Relaxed structures: Fdd2 Au2O3(100) on Imma Zn2SnO4(001) [spinel (100)]

3 cells of Au2O3(100) on 2 of Zn2SnO4(001), with [013] along [110]; the film is strained by +3.7% and −3.0% in the plane and −0.3% along its normal. The learned potential PET-MAD placed the film on the substrate, for up to three pairs of terminations. DFT then relaxed up to 6 Å on each side of the interface, with the rest of the substrate held and the rest of the film rigid, and the same atoms of each slab alone.

The interface (54 Au, 177 O, 24 Sn and 48 Zn atoms), relaxed in r2SCAN+rVV10:
303
Lattice="5.9844 6.236 0 -5.9844 6.236 0 0 0 61.44" pbc="T T F"
O -1.321 1.557 6.725
O 1.316 1.557 6.726
O -1.34 4.676 6.66
O 1.336 4.676 6.664
O -1.321 7.793 6.725
O 1.316 7.793 6.726
O -1.34 10.912 6.66
O 1.336 10.912 6.664
Sn -0.002 3.121 6.873
Sn -0.002 6.23 6.872
Sn -0.002 9.357 6.873
Sn -0.001 12.466 6.872
Zn -2.993 4.674 7.841
Zn 2.992 4.674 7.841
O -0.005 0.104 8.879
O -0.004 3.012 8.88
O -0.005 6.34 8.879
Zn -4.465 7.793 8.872
Zn -1.53 7.794 8.868
Zn 1.52 7.793 8.872
Zn 4.455 7.794 8.868
O -0.004 9.248 8.88
O -2.996 6.318 8.994
O 2.989 6.318 8.994
O -2.996 9.268 8.995
O 2.988 9.268 8.995
Zn 0 4.676 9.905
Zn -0.001 10.912 9.905
Sn -2.992 3.117 11.045
Sn -2.993 6.235 11.045
Sn 2.992 6.235 11.045
O -4.384 7.794 11.04
O -1.602 7.793 11.041
O 1.601 7.794 11.04
O 4.383 7.793 11.041
Sn -2.992 9.353 11.045
O -4.382 4.675 11.086
O -1.604 4.677 11.085
O 1.602 4.675 11.086
O 4.38 4.677 11.085
Zn 0 1.559 12.269
Zn 0 7.795 12.269
O -2.992 3.224 13.085
O 2.992 3.224 13.085
O -2.992 6.13 13.085
O 2.992 6.13 13.085
Zn -4.488 4.677 13.212
Zn -1.496 4.677 13.212
Zn 1.496 4.677 13.212
Zn 4.488 4.677 13.212
O 0 3.224 13.339
O 0 6.13 13.339
O 0 9.46 13.339
O 0 12.366 13.339
Zn -2.992 7.795 14.155
Zn 2.992 7.795 14.155
Sn 0 0 15.377
O -1.399 1.559 15.383
O 1.399 1.559 15.383
Sn 0 3.118 15.377
O -1.399 4.677 15.371
O 1.399 4.677 15.371
Sn 0 6.236 15.377
O -1.399 7.795 15.383
O 1.399 7.795 15.383
Sn 0 9.354 15.377
O -1.399 10.913 15.371
O 1.399 10.913 15.371
Zn -2.992 4.677 16.599
Zn 2.992 4.677 16.599
O 0 0.106 17.415
O 0 3.013 17.415
O 0 6.341 17.415
O 0 9.248 17.415
Zn -1.496 1.559 17.542
Zn 1.496 1.559 17.542
Zn -1.496 7.795 17.542
Zn 1.496 7.795 17.542
O -2.992 6.341 17.669
O 2.992 6.341 17.669
O -2.992 9.248 17.669
O 2.992 9.248 17.669
Zn 0 4.677 18.485
Zn 0 10.913 18.485
Sn -2.992 3.118 19.706
Sn 2.992 3.118 19.706
O -4.391 4.677 19.712
O -1.593 4.677 19.712
O 1.593 4.677 19.712
O 4.391 4.677 19.712
Sn -2.992 6.236 19.706
Sn 2.992 6.236 19.706
O -4.391 7.795 19.701
O -1.593 7.795 19.701
O 1.593 7.795 19.701
O 4.391 7.795 19.701
Zn 0 1.559 20.928
Zn 0 7.795 20.928
O -2.992 3.224 21.745
O 2.992 3.224 21.745
O -2.992 6.13 21.745
O 2.992 6.13 21.745
Zn -4.488 4.677 21.871
Zn -1.496 4.677 21.871
Zn 1.496 4.677 21.871
Zn 4.488 4.677 21.871
O 0 3.224 21.998
O 0 6.13 21.998
O 0 9.46 21.998
O 0 12.366 21.998
Zn -2.992 7.795 22.814
Zn 2.992 7.795 22.814
Sn 0 0 24.036
O -1.399 1.559 24.042
O 1.399 1.559 24.042
Sn 0 3.118 24.036
O -1.399 4.677 24.031
O 1.399 4.677 24.031
Sn 0 6.236 24.036
O -1.399 7.795 24.042
O 1.399 7.795 24.042
Sn 0 9.354 24.036
O -1.399 10.913 24.031
O 1.399 10.913 24.031
Zn -2.992 4.677 25.258
Zn 2.992 4.677 25.258
O -0.002 0.127 26.068
O 0.001 3.002 26.072
O -0.019 6.331 26.076
Zn 4.431 7.742 26.149
O -0.013 9.232 26.063
Zn 1.514 1.601 26.187
Zn -1.507 7.801 26.184
Zn 1.477 7.758 26.221
O -3 6.365 26.29
O 2.98 9.226 26.257
O 2.942 6.308 26.374
O -2.974 9.255 26.353
Zn -0.059 10.909 27.085
Zn 0.048 4.66 27.158
Sn -2.976 3.146 28.272
O -4.407 4.675 28.259
O -1.606 4.686 28.269
O 4.374 4.723 28.295
Sn -2.968 6.215 28.315
O 1.586 7.819 28.337
O 4.332 7.79 28.278
O -4.311 7.827 28.355
O -1.598 7.784 28.422
Sn -2.906 9.42 28.403
O 1.588 4.627 28.474
Sn 2.959 6.219 28.462
Zn -0.056 1.259 29.248
Zn -0.028 7.446 29.609
O -2.938 3.405 30.305
Zn 1.198 10.784 30.279
O -3.224 6.142 30.362
O -0.244 12.06 30.367
O 3.061 3.347 30.54
O 2.682 6.405 30.472
O -0.15 5.801 30.699
Zn 1.497 4.76 30.813
O 0.349 9.015 30.779
O 0.359 2.229 30.925
Zn -1.699 4.764 30.852
Zn -3.772 7.888 30.925
Zn 2.167 8.176 31.145
Zn -1.215 9.878 31.601
Au -0.209 0.647 32.028
O -0.49 11.201 32.906
O 1.505 4.579 33.038
O -2.363 4.742 32.985
Au -2.122 6.714 32.977
Au 1.82 6.552 33.133
O -1.806 8.688 33.229
O 2.1 8.548 33.258
O -4.078 6.639 33.44
O -0.176 2.012 33.53
O -0.153 6.641 33.516
O 3.771 6.667 33.474
Au -3.712 4.984 34.533
Au 4.313 5.111 34.533
Au 0.177 4.892 34.572
Au 1.338 1.853 34.721
Au 3.443 8.249 34.715
Au -0.54 8.289 34.728
O 0.759 3.443 35.783
O -3.174 3.547 35.801
O -1.156 9.843 35.774
O -4.903 5.593 35.982
O -0.963 5.61 36.014
O 3.071 5.601 36.003
O -1.159 1.499 36.141
O -3.112 7.738 36.089
O 0.845 7.743 36.118
Au -0.638 3.07 37.218
Au -2.629 9.331 37.184
Au 1.368 9.32 37.21
Au -3.612 6.201 37.338
Au 0.353 6.199 37.351
Au 4.341 6.202 37.366
O -4.146 4.609 38.44
O -0.157 4.609 38.44
O 3.833 4.609 38.44
O -1.905 2.524 38.584
O 2.085 2.524 38.584
O 0.09 8.76 38.584
O -0.16 0.436 38.729
O -2.155 6.672 38.729
O 1.835 6.672 38.729
Au -1.633 5.074 39.815
Au 2.356 5.074 39.815
Au 0.362 11.309 39.815
Au -0.637 1.957 39.98
Au -2.632 8.193 39.98
Au 1.358 8.193 39.98
O -1.153 3.555 41.068
O 2.837 3.555 41.068
O 0.842 9.791 41.068
O -2.903 5.641 41.208
O 1.086 5.641 41.208
O 5.076 5.641 41.208
O 0.838 1.491 41.355
O -1.157 7.727 41.355
O 2.833 7.727 41.355
Au -2.63 3.088 42.443
Au 1.36 3.088 42.443
Au -0.635 9.324 42.443
Au -5.623 6.207 42.605
Au -1.634 6.207 42.605
Au 2.356 6.207 42.605
O -2.152 4.609 43.694
O 1.838 4.609 43.694
O -0.157 10.845 43.694
O 0.09 2.524 43.837
O -1.905 8.76 43.837
O 2.085 8.76 43.837
O -4.15 6.672 43.983
O -0.16 6.672 43.983
O 3.829 6.672 43.983
Au -3.628 5.074 45.069
Au 0.361 5.074 45.069
Au 4.351 5.074 45.069
Au 1.358 1.957 45.233
Au -0.637 8.193 45.233
Au 3.352 8.193 45.233
O -3.148 3.555 46.321
O 0.842 3.555 46.321
O -1.153 9.791 46.321
O -4.898 5.641 46.462
O -0.909 5.641 46.462
O 3.081 5.641 46.462
O -1.157 1.491 46.609
O -3.152 7.727 46.609
O 0.838 7.727 46.609
Au -0.635 3.088 47.697
Au -2.63 9.324 47.697
Au 1.36 9.324 47.697
Au -3.628 6.207 47.858
Au 0.361 6.207 47.858
Au 4.351 6.207 47.858
O -4.146 4.609 48.947
O -0.157 4.609 48.947
O 3.833 4.609 48.947
O -1.905 2.524 49.091
O 2.085 2.524 49.091
O 0.09 8.76 49.091
O -0.16 0.436 49.236
O -2.155 6.672 49.236
O 1.835 6.672 49.236
Au -1.642 5.08 50.334
Au 2.348 5.08 50.334
Au 0.353 11.316 50.334
Au -0.622 1.975 50.469
Au -2.616 8.211 50.469
Au 1.373 8.211 50.469
O -1.12 3.556 51.563
O 2.87 3.556 51.563
O 0.875 9.792 51.563
O -2.948 5.662 51.683
O 1.042 5.662 51.683
O 5.032 5.662 51.683
O 0.826 1.524 51.878
O -1.169 7.76 51.878
O 2.82 7.76 51.878
Au -2.536 3.047 52.987
Au 1.454 3.047 52.987
Au -0.541 9.283 52.987
Au -5.702 6.307 53.115
Au -1.712 6.307 53.115
Au 2.278 6.307 53.115
O -2.087 4.642 54.28
O 1.903 4.642 54.28
O -0.092 10.878 54.28
O 0.141 2.706 54.407
O -1.854 8.942 54.407
O 2.136 8.942 54.407
O -4.347 6.627 54.551
O -0.358 6.627 54.551
O 3.632 6.627 54.551
Au -4.083 4.661 54.765
Au -0.094 4.661 54.765
Au 3.896 4.661 54.765

The strained slab of Fdd2 Au2O3(100) alone (54 Au and 81 O atoms), relaxed in r2SCAN+rVV10:
135
Lattice="5.9844 6.236 0 -5.9844 6.236 0 0 0 35.84" pbc="T T F"
Au -0.102 0.37 7.049
Au -2.097 6.606 7.049
Au 1.893 6.606 7.049
O -2.417 4.647 7.179
O 1.573 4.647 7.179
O -0.422 10.883 7.179
O 0.167 2.325 7.344
O -1.828 8.561 7.344
O 2.161 8.561 7.344
O -4.089 6.638 7.498
O -0.099 6.638 7.498
O 3.89 6.638 7.498
Au -3.717 4.977 8.651
Au 0.272 4.977 8.651
Au 4.262 4.977 8.651
Au 1.459 2.004 8.782
Au -0.536 8.24 8.782
Au 3.454 8.24 8.782
O -3.167 3.529 9.888
O 0.822 3.529 9.888
O -1.172 9.765 9.888
O -4.933 5.647 10.074
O -0.943 5.647 10.074
O 3.047 5.647 10.074
O -1.118 1.506 10.2
O -3.113 7.742 10.2
O 0.877 7.742 10.2
Au -0.622 3.085 11.292
Au -2.617 9.32 11.292
Au 1.373 9.32 11.292
Au -3.631 6.213 11.433
Au 0.359 6.213 11.433
Au 4.349 6.213 11.433
O -4.146 4.619 12.523
O -0.156 4.619 12.523
O 3.833 4.619 12.523
O -1.905 2.534 12.667
O 2.085 2.534 12.667
O 0.09 8.77 12.667
O -0.16 0.446 12.812
O -2.155 6.682 12.812
O 1.835 6.682 12.812
Au -1.633 5.083 13.898
Au 2.357 5.083 13.898
Au 0.362 11.319 13.898
Au -0.637 1.966 14.062
Au -2.631 8.202 14.062
Au 1.358 8.202 14.062
O -1.153 3.565 15.15
O 2.837 3.565 15.15
O 0.842 9.801 15.15
O -2.903 5.65 15.291
O 1.087 5.65 15.291
O 5.076 5.65 15.291
O 0.839 1.501 15.438
O -1.156 7.737 15.438
O 2.833 7.737 15.438
Au -2.629 3.098 16.526
Au 1.36 3.098 16.526
Au -0.634 9.334 16.526
Au -5.623 6.216 16.688
Au -1.633 6.216 16.688
Au 2.356 6.216 16.688
O -2.151 4.619 17.776
O 1.838 4.619 17.776
O -0.156 10.854 17.776
O 0.09 2.534 17.92
O -1.904 8.77 17.92
O 2.085 8.77 17.92
O -4.149 6.682 18.065
O -0.16 6.682 18.065
O 3.83 6.682 18.065
Au -3.628 5.083 19.151
Au 0.362 5.083 19.151
Au 4.352 5.083 19.151
Au 1.358 1.966 19.316
Au -0.637 8.202 19.316
Au 3.353 8.202 19.316
O -3.147 3.565 20.404
O 0.842 3.565 20.404
O -1.153 9.801 20.404
O -4.898 5.65 20.544
O -0.908 5.65 20.544
O 3.081 5.65 20.544
O -1.156 1.501 20.691
O -3.151 7.737 20.691
O 0.839 7.737 20.691
Au -0.634 3.098 21.779
Au -2.629 9.334 21.779
Au 1.36 9.334 21.779
Au -3.628 6.216 21.941
Au 0.362 6.216 21.941
Au 4.351 6.216 21.941
O -4.146 4.619 23.029
O -0.156 4.619 23.029
O 3.833 4.619 23.029
O -1.905 2.534 23.173
O 2.085 2.534 23.173
O 0.09 8.77 23.173
O -0.16 0.446 23.318
O -2.155 6.682 23.318
O 1.835 6.682 23.318
Au -1.642 5.089 24.416
Au 2.348 5.089 24.416
Au 0.353 11.325 24.416
Au -0.621 1.984 24.552
Au -2.616 8.22 24.552
Au 1.374 8.22 24.552
O -1.119 3.566 25.645
O 2.87 3.566 25.645
O 0.875 9.802 25.645
O -2.947 5.672 25.766
O 1.042 5.672 25.766
O 5.032 5.672 25.766
O 0.826 1.533 25.961
O -1.169 7.769 25.961
O 2.821 7.769 25.961
Au -2.535 3.057 27.069
Au 1.454 3.057 27.069
Au -0.54 9.292 27.069
Au -5.701 6.316 27.198
Au -1.711 6.316 27.198
Au 2.278 6.316 27.198
O -2.086 4.652 28.363
O 1.903 4.652 28.363
O -0.092 10.888 28.363
O 0.141 2.716 28.49
O -1.853 8.952 28.49
O 2.136 8.952 28.49
O -4.347 6.636 28.633
O -0.357 6.636 28.633
O 3.632 6.636 28.633
Au -4.083 4.67 28.848
Au -0.093 4.67 28.848
Au 3.896 4.67 28.848

The interface (54 Au, 177 O, 24 Sn and 48 Zn atoms), relaxed in r2SCAN+rVV10:
303
Lattice="5.9844 6.236 0 -5.9844 6.236 0 0 0 61.44" pbc="T T F"
Zn -3.006 4.676 6.579
Zn 2.978 4.676 6.579
O -0.004 0.123 6.829
O -0.002 2.992 6.83
O -0.004 6.359 6.829
O -0.002 9.228 6.83
Zn -1.316 1.558 6.965
Zn 1.309 1.557 6.971
O -2.995 6.438 7.018
O 2.989 6.438 7.018
Zn -1.316 7.794 6.965
Zn 1.309 7.793 6.971
O -2.995 9.149 7.017
O 2.989 9.149 7.017
Zn -0.003 4.676 7.694
Zn -0.003 10.912 7.694
O -4.354 4.675 9.054
O -1.631 4.677 9.057
O 1.63 4.675 9.054
O 4.353 4.677 9.057
Sn -2.993 6.254 9.128
Sn 2.992 6.254 9.128
O -4.377 7.794 9.13
O -1.608 7.794 9.131
O 1.607 7.794 9.13
O 4.376 7.794 9.131
Sn -2.992 9.334 9.127
Sn 2.992 9.334 9.127
Zn 0.001 1.558 10.329
Zn 0.001 7.794 10.329
O -2.993 3.232 11.161
O 2.992 3.232 11.161
O -2.993 6.123 11.161
O 2.992 6.123 11.161
Zn -4.488 4.677 11.255
Zn -1.496 4.677 11.255
Zn 1.496 4.677 11.255
Zn 4.488 4.677 11.255
O 0 3.224 11.382
O 0 6.13 11.382
O 0 9.46 11.382
O 0 12.366 11.382
Zn -2.992 7.795 12.198
Zn 2.992 7.795 12.198
Sn 0 0 13.42
O -1.399 1.559 13.426
O 1.399 1.559 13.426
Sn 0 3.118 13.42
O -1.399 4.677 13.414
O 1.399 4.677 13.414
Sn 0 6.236 13.42
O -1.399 7.795 13.426
O 1.399 7.795 13.426
Sn 0 9.354 13.42
O -1.399 10.913 13.414
O 1.399 10.913 13.414
Zn -2.992 4.677 14.642
Zn 2.992 4.677 14.642
O 0 0.106 15.458
O 0 3.013 15.458
O 0 6.341 15.458
O 0 9.248 15.458
Zn -1.496 1.559 15.585
Zn 1.496 1.559 15.585
Zn -1.496 7.795 15.585
Zn 1.496 7.795 15.585
O -2.992 6.341 15.712
O 2.992 6.341 15.712
O -2.992 9.248 15.712
O 2.992 9.248 15.712
Zn 0 4.677 16.528
Zn 0 10.913 16.528
Sn -2.992 3.118 17.75
Sn 2.992 3.118 17.75
Sn -2.992 6.236 17.75
Sn 2.992 6.236 17.75
O -4.391 7.795 17.744
O -1.593 7.795 17.744
O 1.593 7.795 17.744
O 4.391 7.795 17.744
O -4.391 4.677 17.756
O -1.593 4.677 17.756
O 1.593 4.677 17.756
O 4.391 4.677 17.756
Zn 0 1.559 18.972
Zn 0 7.795 18.972
O -2.992 3.224 19.788
O 2.992 3.224 19.788
O -2.992 6.13 19.788
O 2.992 6.13 19.788
Zn -4.488 4.677 19.915
Zn -1.496 4.677 19.915
Zn 1.496 4.677 19.915
Zn 4.488 4.677 19.915
O 0 3.224 20.042
O 0 6.13 20.042
O 0 9.46 20.042
O 0 12.366 20.042
Zn -2.992 7.795 20.858
Zn 2.992 7.795 20.858
Sn 0 0 22.08
O -1.399 1.559 22.085
O 1.399 1.559 22.085
Sn 0 3.118 22.08
O -1.399 4.677 22.074
O 1.399 4.677 22.074
Sn 0 6.236 22.08
O -1.399 7.795 22.085
O 1.399 7.795 22.085
Sn 0 9.354 22.08
O -1.399 10.913 22.074
O 1.399 10.913 22.074
Zn -2.992 4.677 23.301
Zn 2.992 4.677 23.301
O 0 0.106 24.118
O 0 3.013 24.118
O 0 6.341 24.118
O 0 9.248 24.118
Zn -1.496 1.559 24.244
Zn 1.496 1.559 24.244
Zn -1.496 7.795 24.244
Zn 1.496 7.795 24.244
O -2.992 6.341 24.371
O 2.992 6.341 24.371
O -2.992 9.248 24.371
O 2.992 9.248 24.371
Zn 0 4.677 25.188
Zn 0 10.913 25.188
Sn 2.999 3.124 26.393
O -4.386 4.666 26.408
O -1.599 4.665 26.391
O 1.601 4.681 26.413
O 4.385 4.681 26.404
Sn -3.005 6.231 26.414
Sn 3.002 6.25 26.423
O -4.384 7.807 26.391
O -1.607 7.793 26.378
O 1.596 7.803 26.379
O 4.392 7.819 26.378
Sn 2.982 9.352 26.403
Zn -0.003 1.648 27.601
Zn -0.008 7.864 27.575
O 2.999 3.208 28.421
O -2.96 6.074 28.448
O -2.957 3.212 28.454
Zn -1.45 4.618 28.495
Zn 1.53 4.654 28.55
O -0.031 6.12 28.521
O 3.002 6.182 28.456
O 0.021 12.385 28.506
Zn -1.506 10.901 28.571
Zn 1.518 10.853 28.608
O 0.002 9.467 28.695
O -0.006 3.247 28.791
Zn -2.959 7.769 29.489
Zn 3.05 7.841 29.648
Sn 0.01 0.078 30.488
Sn 0.062 6.355 30.492
O 1.374 4.792 30.587
O -1.35 7.786 30.633
O -1.358 11.013 30.649
O 1.443 1.508 30.655
O 1.353 7.868 30.74
O 1.299 10.954 30.746
O -1.265 1.634 30.801
Sn -0.076 9.385 30.786
Sn 0.195 3.104 30.882
O -1.182 4.776 31.061
Au -2.528 5.143 32.495
O -2.825 3.175 32.872
O 1.121 3.224 32.857
Au 1.745 5.179 33.039
O -0.395 9.483 32.977
O -2.053 7.048 33.243
Au -0.162 11.474 33.154
O 2.084 7.08 33.41
O 0.04 0.938 33.494
O -0.21 5.228 33.518
O 3.816 5.185 33.517
O -4.145 5.281 33.668
Au 0.041 3.546 34.583
Au -1.803 9.721 34.562
Au 2.201 9.776 34.609
Au -0.75 6.713 34.699
Au 3.368 6.749 34.824
Au -4.58 6.862 34.879
O -1.316 8.264 35.798
O 0.683 2.157 35.886
O 2.724 8.305 35.853
O 3.04 4.151 36.015
O -1.034 4.191 36.097
O 1.026 10.411 36.077
O -3.168 6.293 36.228
O 0.718 6.301 36.163
O 4.817 6.277 36.207
Au -0.704 1.639 37.294
Au -2.687 7.874 37.294
Au 1.267 7.872 37.259
Au 4.307 4.741 37.415
Au -3.69 4.755 37.444
Au 0.283 4.766 37.423
O -0.228 3.163 38.518
O -2.222 9.399 38.518
O 1.767 9.399 38.518
O -3.971 7.315 38.662
O 0.019 7.315 38.662
O 4.009 7.315 38.662
O -2.226 5.227 38.807
O 1.764 5.227 38.807
O -0.231 11.463 38.807
Au -1.704 3.628 39.893
Au 2.285 3.628 39.893
Au 0.291 9.864 39.893
Au -2.703 6.747 40.058
Au 1.287 6.747 40.058
Au 5.276 6.747 40.058
O -1.224 2.11 41.146
O -3.219 8.346 41.146
O 0.771 8.346 41.146
O -2.974 4.195 41.286
O 1.015 4.195 41.286
O -0.979 10.431 41.286
O -5.217 6.282 41.433
O -1.228 6.282 41.433
O 2.762 6.282 41.433
Au 1.289 1.643 42.521
Au -0.706 7.879 42.521
Au 3.284 7.879 42.521
Au -1.704 4.761 42.683
Au 2.285 4.761 42.683
Au 0.29 10.997 42.683
O -2.222 3.163 43.772
O 1.767 3.163 43.772
O -0.228 9.399 43.772
O 0.019 1.079 43.915
O -1.976 7.315 43.915
O 2.014 7.315 43.915
O -4.221 5.227 44.06
O -0.231 5.227 44.06
O 3.759 5.227 44.06
Au 0.291 3.628 45.147
Au -1.704 9.864 45.147
Au 2.285 9.864 45.147
Au -4.698 6.747 45.311
Au -0.708 6.747 45.311
Au 3.282 6.747 45.311
O 0.771 2.11 46.399
O -1.224 8.346 46.399
O 2.766 8.346 46.399
O -0.98 4.195 46.539
O 3.01 4.195 46.539
O 1.015 10.431 46.539
O -3.222 6.282 46.687
O 0.767 6.282 46.687
O 4.757 6.282 46.687
Au -0.706 1.643 47.774
Au -2.701 7.879 47.774
Au 1.289 7.879 47.774
Au -3.699 4.761 47.936
Au 0.29 4.761 47.936
Au 4.28 4.761 47.936
O -0.228 3.163 49.025
O -2.222 9.399 49.025
O 1.767 9.399 49.025
O -3.971 7.315 49.169
O 0.019 7.315 49.169
O 4.009 7.315 49.169
O -2.226 5.227 49.314
O 1.764 5.227 49.314
O -0.231 11.463 49.314
Au -1.713 3.634 50.412
Au 2.277 3.634 50.412
Au 0.282 9.87 50.412
Au -2.687 6.765 50.547
Au 1.302 6.765 50.547
Au 5.292 6.765 50.547
O -1.191 2.111 51.64
O -3.185 8.347 51.64
O 0.804 8.347 51.64
O -3.018 4.217 51.761
O 0.971 4.217 51.761
O -1.024 10.453 51.761
O -5.23 6.314 51.956
O -1.24 6.314 51.956
O 2.75 6.314 51.956
Au 1.383 1.601 53.065
Au -0.612 7.837 53.065
Au 3.378 7.837 53.065
Au -1.783 4.861 53.193
Au 2.207 4.861 53.193
Au 0.212 11.097 53.193
O -2.158 3.197 54.358
O 1.832 3.197 54.358
O -0.163 9.433 54.358
O 0.07 1.261 54.485
O -1.925 7.497 54.485
O 2.065 7.497 54.485
O -4.418 5.181 54.629
O -0.428 5.181 54.629
O 3.561 5.181 54.629
Au -0.165 3.215 54.843
Au -2.159 9.451 54.843
Au 1.83 9.451 54.843
